Relaxed surfaces of ScHf2N3 (P-3m1)

Miller indices refer to the conventional cell with roughly a = 3.2 Å, c = 7.8 Å. A slab's termination, or an adsorbate's site, needn't be the most stable one. Unless it was free, the lattice is the bulk crystal's, which may come from another functional.

A (10-13) slab (12 Hf, 18 N and 6 Sc atoms), relaxed in r2SCAN+rVV10 with the first 14 atoms held:
36
Lattice="3.185 0 0 1.5925 11.3751 0 0 0 26.0282" pbc="T T F"
N 3.185 5.789 10.958
Sc 1.593 7.362 11.285
N 3.185 8.935 11.613
Hf 1.593 10.481 11.912
N 1.593 0.671 12.232
Hf 3.185 2.236 12.551
N 1.593 3.783 12.85
Sc 3.185 5.355 13.178
N 1.593 6.928 13.505
Hf 3.185 8.475 13.805
N 1.593 10.04 14.124
Hf 1.593 0.229 14.443
N 3.185 1.776 14.743
Sc 1.593 3.349 15.07
Sc 3.185 0.174 7.574
N 1.593 1.632 7.823
Hf 3.185 3.153 8.274
N 1.593 4.72 8.387
Hf 3.185 6.209 8.867
N 1.593 7.719 9.087
Sc 3.185 9.281 9.359
N 1.593 10.924 9.676
Hf 1.593 1.077 10.031
N 3.185 2.668 10.358
Hf 1.593 4.23 10.676
N 3.185 4.902 15.418
Hf 1.592 6.455 15.66
N 3.185 8.048 16.061
Hf 1.592 9.681 16.513
N 3.185 11.194 16.613
Sc 3.185 1.396 16.908
N 1.592 2.929 17.307
Hf 3.185 4.436 17.482
N 1.592 5.923 17.923
Hf 3.185 7.58 18.151
N 1.592 8.842 18.389

A (10-11) slab (10 Hf, 15 N and 5 Sc atoms), relaxed in r2SCAN+rVV10 with the first 12 atoms held:
30
Lattice="3.185 0 0 1.5925 8.2781 0 0 0 27.5717" pbc="T T F"
Sc 1.593 6.44 11.401
N 3.185 4.891 11.829
Hf 1.593 3.379 12.27
N 3.185 1.841 12.701
Hf 1.593 0.304 13.133
N 1.593 7.069 13.574
Sc 3.185 5.521 14.002
N 1.593 3.972 14.43
Hf 3.185 2.46 14.87
N 1.593 0.922 15.302
Hf 1.593 7.663 15.734
N 3.185 6.15 16.174
N 3.185 3.405 7.687
Hf 1.593 2.163 8.013
N 3.185 0.566 8.415
Sc 3.185 7.398 8.866
N 1.593 5.836 9.261
Hf 3.185 4.391 9.489
N 1.593 2.774 10.061
Hf 3.185 1.194 10.576
N 3.185 7.973 10.959
Sc 1.593 4.591 16.57
N 3.185 3.059 17.009
Hf 1.592 1.526 17.458
N 1.593 8.253 17.894
Hf 3.185 6.642 18.382
N 1.592 5.214 18.739
Sc 3.185 3.658 19.106
N 1.592 2.145 19.634
Hf 3.185 0.699 19.922

A (10-14) slab (14 Hf, 21 N and 7 Sc atoms), relaxed in r2SCAN+rVV10 with the first 18 atoms held:
42
Lattice="3.185 0 0 0 13.5149 0 0 0 27.1992" pbc="T T F"
Sc 0 4.507 11.734
N 0 11.265 11.734
N 1.593 6.019 12.279
Hf 1.593 12.77 12.269
N 0 0.744 12.783
Hf 0 7.508 12.792
Sc 1.593 2.256 13.327
N 1.593 9.013 13.327
N 0 3.767 13.872
Hf 0 10.518 13.862
Hf 1.593 5.256 14.385
N 1.593 12.007 14.376
Sc 0 0.004 14.92
N 0 6.761 14.92
N 1.593 1.515 15.465
Hf 1.593 8.266 15.455
Hf 0 3.005 15.978
N 0 9.755 15.969
N 0 13.122 7.66
Hf 1.593 0.793 8.085
N 0 2.399 8.574
Hf 1.593 3.801 9.199
N 1.593 10.656 9.258
Hf 0 11.912 9.33
N 0 5.266 9.586
N 1.593 0.051 10.105
Sc 1.593 6.724 10.194
Hf 0 1.542 10.726
N 0 8.224 10.741
Hf 1.593 9.73 11.045
N 1.593 3.028 11.176
N 1.593 4.494 16.498
Sc 1.593 11.357 16.52
Hf 0 6.013 17.044
N 0 12.841 17.049
Hf 1.593 0.792 17.478
N 1.593 7.487 17.579
Sc 0 8.938 18.062
N 0 2.197 18.162
Hf 1.593 3.732 18.504
N 0 5.168 19.165
Sc 1.593 6.576 19.607

A (10-14) slab (14 Hf, 21 N and 7 Sc atoms), relaxed in r2SCAN+rVV10:
42
Lattice="3.185 0 0 0 13.5149 0 0 0 26.6547" pbc="T T F"
N 0 13.049 7.682
Hf 1.593 0.747 8.086
N 0 2.348 8.575
Sc 0 9.057 8.626
N 1.593 10.467 9.118
Hf 1.593 3.75 9.216
Hf 0 11.978 9.444
N 0 5.181 9.639
N 1.593 0.008 10.095
Sc 1.593 6.681 10.116
N 0 8.258 10.647
Hf 0 1.494 10.732
N 1.593 3.015 11.177
Hf 1.593 9.722 11.215
N 0 11.261 11.693
Sc 0 4.521 11.805
Hf 1.593 12.756 12.246
N 1.593 6.031 12.284
N 0 0.723 12.78
Hf 0 7.507 12.767
Sc 1.593 2.256 13.327
N 1.593 9.013 13.327
N 0 3.788 13.874
Hf 0 10.519 13.888
Hf 1.593 5.27 14.409
N 1.593 11.995 14.371
Sc 0 13.505 14.849
N 0 6.765 14.961
Hf 1.593 8.304 15.439
N 1.593 1.496 15.478
Hf 0 3.017 15.923
N 0 9.768 16.007
Sc 1.593 11.345 16.539
N 1.593 4.503 16.56
N 0 12.845 17.016
Hf 0 6.048 17.211
Hf 1.593 0.761 17.438
N 1.593 7.559 17.536
Sc 0 8.969 18.028
N 0 2.163 18.08
Hf 1.593 3.765 18.568
N 0 4.977 18.973

A (10-15) slab (16 Hf, 24 N and 8 Sc atoms), relaxed in r2SCAN+rVV10 with the first 21 atoms held:
48
Lattice="3.185 0 0 1.5925 15.847 0 0 0 27.198" pbc="T T F"
N 1.593 2.395 11.547
N 3.185 7.694 11.576
N 1.593 12.968 11.561
Sc 3.185 3.844 12.24
Hf 1.593 9.124 12.236
Hf 3.185 14.411 12.245
N 1.593 5.293 12.934
N 3.185 10.567 12.92
N 1.593 15.842 12.905
Sc 1.593 1.444 13.599
Hf 3.185 6.723 13.595
Hf 1.593 12.011 13.603
N 3.185 2.893 14.293
N 1.593 8.167 14.278
N 3.185 13.441 14.264
Hf 1.593 4.323 14.953
Hf 3.185 9.61 14.962
Sc 1.593 14.89 14.958
N 3.185 5.766 15.637
N 1.593 11.04 15.622
N 1.593 0.492 15.651
N 1.593 15.14 7.718
Hf 1.593 0.454 8.235
Sc 1.593 11.082 8.248
N 3.185 2.007 8.878
N 3.185 12.447 8.877
Hf 1.593 13.893 9.368
Hf 1.593 3.338 9.646
Sc 3.185 8.684 9.579
N 3.185 4.734 10.198
N 1.593 10.092 10.209
N 3.185 15.376 10.166
Hf 3.185 0.95 10.941
Sc 1.593 6.167 10.89
Hf 3.185 11.502 10.891
Hf 3.185 1.923 16.25
Sc 3.185 12.549 16.341
Hf 1.593 7.193 16.439
N 3.185 8.689 16.927
N 1.593 3.327 17.034
N 1.593 13.993 16.99
Hf 3.185 15.381 17.548
Sc 1.593 10.025 17.577
Hf 3.185 4.899 17.973
N 1.593 6.139 18.159
N 3.185 0.86 18.301
Hf 1.593 2.394 18.97
N 3.185 3.529 19.512
